Relaxed structures: F-43m ZnS(110) on P4/nmm AgLaOS(001)

5 cells of ZnS(110) on 6 of AgLaOS(001), with [1-11] along [120]; the film is strained by +1.2% and −4.6% in the plane and +0.8% along its normal. The learned potential PET-MAD placed the film on the substrate, for up to three pairs of terminations. DFT then relaxed up to 6 Å on each side of the interface, with the rest of the substrate held and the rest of the film rigid, and the same atoms of each slab alone.

The interface (24 Ag, 24 La, 24 O, 74 S and 50 Zn atoms), relaxed in r2SCAN+rVV10:
196
Lattice="4.0521 8.1043 0 -8.1043 8.1043 0 0 0 50.4" pbc="T T F"
Ag 0.002 4.048 6.901
Ag -4.05 8.1 6.901
Ag 0.002 8.1 6.901
Ag -4.05 12.152 6.901
Ag 0.002 12.152 6.901
Ag -4.05 16.204 6.901
S -0.01 2.021 8.104
S -4.062 6.073 8.104
S -0.01 6.073 8.104
S -4.062 10.125 8.104
S -0.01 10.125 8.104
S -4.062 14.177 8.104
La -2.028 4.052 9.754
La 2.024 4.052 9.754
La -6.08 8.104 9.754
La -2.028 8.104 9.754
La 2.024 8.104 9.754
La -2.028 12.156 9.754
O -0.001 4.051 10.944
O -4.053 8.103 10.944
O -0.001 8.103 10.944
O 4.051 8.103 10.944
O -4.053 12.155 10.944
O -0.001 12.155 10.944
O -2.027 2.026 10.97
O -6.079 6.078 10.97
O -2.027 6.078 10.97
O 2.026 6.078 10.97
O -6.079 10.13 10.97
O -2.027 10.13 10.97
La 0 2.026 12.199
La -4.052 6.078 12.199
La 0 6.078 12.199
La -4.052 10.13 12.199
La 0 10.13 12.199
La -4.052 14.182 12.199
S -2.026 4.052 13.735
S 2.026 4.052 13.735
S -6.078 8.104 13.735
S -2.026 8.104 13.735
S 2.026 8.104 13.735
S -2.026 12.156 13.735
Ag 0 0 15.473
Ag -2.026 2.026 15.473
Ag -4.052 4.052 15.473
Ag 0 4.052 15.473
Ag -6.078 6.078 15.473
Ag -2.026 6.078 15.473
Ag 2.026 6.078 15.473
Ag -4.052 8.104 15.473
Ag 0 8.104 15.473
Ag -6.078 10.13 15.473
Ag -2.026 10.13 15.473
Ag -4.052 12.156 15.473
S 0 2.026 17.211
S -4.052 6.078 17.211
S 0 6.078 17.211
S -4.052 10.13 17.211
S 0 10.13 17.211
S -4.052 14.182 17.211
La -2.026 4.052 18.746
La 2.026 4.052 18.746
La -6.078 8.104 18.746
La -2.026 8.104 18.746
La 2.026 8.104 18.746
La -2.026 12.156 18.746
O 2.038 6.067 19.937
O 0.012 8.114 19.926
O -2.03 10.121 19.948
O -4.068 12.15 19.928
O -2.034 2.045 19.995
O -4.03 4.049 19.996
O -0.03 4.057 19.99
O -6.079 6.101 19.988
O -2.027 6.073 20.015
O -8.072 8.103 19.973
O -4.069 8.104 19.997
O -6.085 10.118 20.038
La -0.046 2.022 21.19
La -4.071 6.081 21.202
La 0.039 6.134 21.171
La -4.029 10.149 21.195
La -4.06 14.156 21.226
La -0.016 10.113 21.262
S 2.204 8.022 22.648
S -2.105 12.174 22.601
S 1.885 4.091 22.746
S -1.853 8.131 22.77
S -5.529 7.904 23.449
S -2.276 3.54 23.476
Ag -2.029 5.996 23.814
Ag -2.362 10.162 24.034
Ag -6.386 10.277 24.143
Ag 1.772 5.996 24.177
Ag -1.118 1.529 24.471
Ag -5.571 5.695 24.474
Zn -2.679 3.591 25.814
Zn -5.191 8.235 25.787
S -4.186 10.384 26.012
S 1.465 7.391 26.182
S -7.465 8.961 26.192
S -0.89 12.115 26.19
S -1.732 5.643 26.297
Zn 0.452 5.403 26.564
Zn -4.474 15.146 26.649
Zn -2.035 10.238 26.655
S -2.17 2.434 27.965
S -4.627 7.289 27.957
Zn -4.706 11.517 27.968
Zn 0.062 1.94 28.129
S 1.167 3.959 28.132
Zn -2.408 6.758 28.142
Zn -1.4 13.271 28.102
S -3.713 13.625 28.103
Zn 0.94 8.481 28.188
S -1.326 8.806 28.208
Zn -2.701 3.506 29.958
Zn 0.526 5.154 30.022
S -1.732 5.595 30.029
S 1.533 7.221 30.02
Zn -5.15 8.374 29.956
S -7.414 8.837 30.005
S -4.176 10.465 29.987
S -0.903 12.096 30.025
Zn -4.318 14.845 30.006
Zn -1.928 10.045 30.065
Zn 0.119 1.907 31.918
S -2.134 2.36 31.918
S 1.108 3.981 31.918
Zn -2.312 6.77 31.918
S -4.565 7.222 31.918
Zn 0.93 8.39 31.918
S -1.323 8.843 31.918
Zn -4.743 11.632 31.918
Zn -1.501 13.253 31.918
S -3.754 13.706 31.918
Zn -2.717 3.528 33.831
Zn 0.525 5.149 33.831
S -1.728 5.601 33.831
S 1.513 7.222 33.831
Zn -5.148 8.39 33.831
S -7.401 8.843 33.831
Zn -1.907 10.011 33.831
S -4.16 10.464 33.831
S -0.918 12.085 33.831
Zn -4.338 14.874 33.831
Zn 0.119 1.907 35.744
S -2.134 2.36 35.744
S 1.108 3.981 35.744
Zn -2.312 6.77 35.744
S -4.565 7.222 35.744
Zn 0.93 8.39 35.744
S -1.323 8.843 35.744
Zn -4.743 11.632 35.744
Zn -1.501 13.253 35.744
S -3.754 13.706 35.744
Zn -2.717 3.528 37.657
Zn 0.525 5.149 37.657
S -1.728 5.601 37.657
S 1.513 7.222 37.657
Zn -5.148 8.39 37.657
S -7.401 8.843 37.657
Zn -1.907 10.011 37.657
S -4.16 10.464 37.657
S -0.918 12.085 37.657
Zn -4.338 14.874 37.657
Zn 0.112 1.919 39.535
Zn -2.319 6.782 39.535
Zn 0.923 8.402 39.535
Zn -4.75 11.644 39.535
Zn -1.509 13.265 39.535
S -2.144 2.38 39.592
S 1.097 4 39.592
S -4.576 7.242 39.592
S -1.334 8.863 39.592
S -3.765 13.725 39.592
S -1.73 5.597 41.446
S 1.512 7.218 41.446
S -7.403 8.839 41.446
S -4.161 10.46 41.446
S -0.919 12.081 41.446
Zn -2.713 3.515 41.574
Zn 0.528 5.136 41.574
Zn -5.145 8.378 41.574
Zn -1.903 9.999 41.574
Zn -4.334 14.861 41.574
Zn -0.058 2.247 42.932
Zn -2.489 7.109 42.932
Zn 0.752 8.73 42.932
Zn -4.921 11.972 42.932
Zn -1.679 13.593 42.932
S -2.184 2.448 43.538
S 1.057 4.069 43.538
S -4.616 7.31 43.538
S -1.374 8.931 43.538
S -3.805 13.794 43.538

The strained slab of F-43m ZnS(110) alone (50 S and 50 Zn atoms), relaxed in r2SCAN+rVV10:
100
Lattice="4.0521 8.1043 0 -8.1043 8.1043 0 0 0 30.72" pbc="T T F"
S -1.779 5.703 6.599
S 1.463 7.324 6.599
S -7.452 8.945 6.599
S -4.21 10.566 6.599
S -0.969 12.187 6.599
Zn -2.89 3.872 7.203
Zn 0.352 5.493 7.202
Zn -5.321 8.735 7.202
Zn -2.079 10.355 7.203
Zn -4.511 15.218 7.203
Zn 0.123 1.903 8.57
Zn -2.308 6.765 8.57
Zn 0.934 8.386 8.57
Zn -4.739 11.628 8.57
Zn -1.498 13.249 8.57
S -2.134 2.365 8.698
S 1.108 3.986 8.698
S -4.565 7.227 8.698
S -1.323 8.848 8.698
S -3.755 13.711 8.698
Zn -2.723 3.548 10.609
Zn 0.518 5.169 10.609
S -1.738 5.63 10.555
S 1.503 7.251 10.555
Zn -5.155 8.41 10.609
S -7.412 8.872 10.555
Zn -1.913 10.031 10.609
S -4.17 10.493 10.555
S -0.928 12.113 10.555
Zn -4.344 14.894 10.609
Zn 0.123 1.913 12.492
S -2.13 2.365 12.492
S 1.112 3.986 12.492
Zn -2.309 6.775 12.492
S -4.561 7.228 12.492
Zn 0.933 8.396 12.492
S -1.32 8.849 12.492
Zn -4.74 11.638 12.492
Zn -1.498 13.259 12.492
S -3.751 13.711 12.492
Zn -2.714 3.534 14.405
Zn 0.528 5.154 14.405
S -1.725 5.607 14.405
S 1.517 7.228 14.405
Zn -5.145 8.396 14.405
S -7.398 8.849 14.405
Zn -1.903 10.017 14.405
S -4.156 10.47 14.405
S -0.915 12.09 14.405
Zn -4.335 14.879 14.405
Zn 0.123 1.913 16.317
S -2.13 2.365 16.318
S 1.112 3.986 16.318
Zn -2.309 6.775 16.317
S -4.561 7.228 16.318
Zn 0.933 8.396 16.317
S -1.32 8.849 16.318
Zn -4.74 11.638 16.317
Zn -1.498 13.259 16.317
S -3.751 13.711 16.318
Zn -2.714 3.534 18.23
Zn 0.528 5.154 18.23
S -1.725 5.607 18.231
S 1.517 7.228 18.231
Zn -5.145 8.396 18.23
S -7.398 8.849 18.231
Zn -1.903 10.017 18.23
S -4.156 10.47 18.231
S -0.915 12.09 18.231
Zn -4.335 14.879 18.23
Zn 0.115 1.925 20.109
Zn -2.316 6.787 20.109
Zn 0.926 8.408 20.109
Zn -4.747 11.65 20.109
Zn -1.505 13.271 20.109
S -2.141 2.385 20.166
S 1.101 4.006 20.166
S -4.572 7.247 20.166
S -1.331 8.868 20.166
S -3.762 13.731 20.166
S -1.726 5.603 22.02
S 1.516 7.224 22.02
S -7.399 8.844 22.02
S -4.157 10.465 22.02
S -0.916 12.086 22.02
Zn -2.71 3.521 22.148
Zn 0.531 5.141 22.148
Zn -5.141 8.383 22.148
Zn -1.9 10.004 22.148
Zn -4.331 14.867 22.148
Zn -0.055 2.252 23.505
Zn -2.486 7.115 23.505
Zn 0.756 8.736 23.505
Zn -4.917 11.977 23.505
Zn -1.676 13.598 23.505
S -2.181 2.453 24.111
S 1.061 4.074 24.111
S -4.612 7.316 24.111
S -1.371 8.937 24.111
S -3.802 13.799 24.111
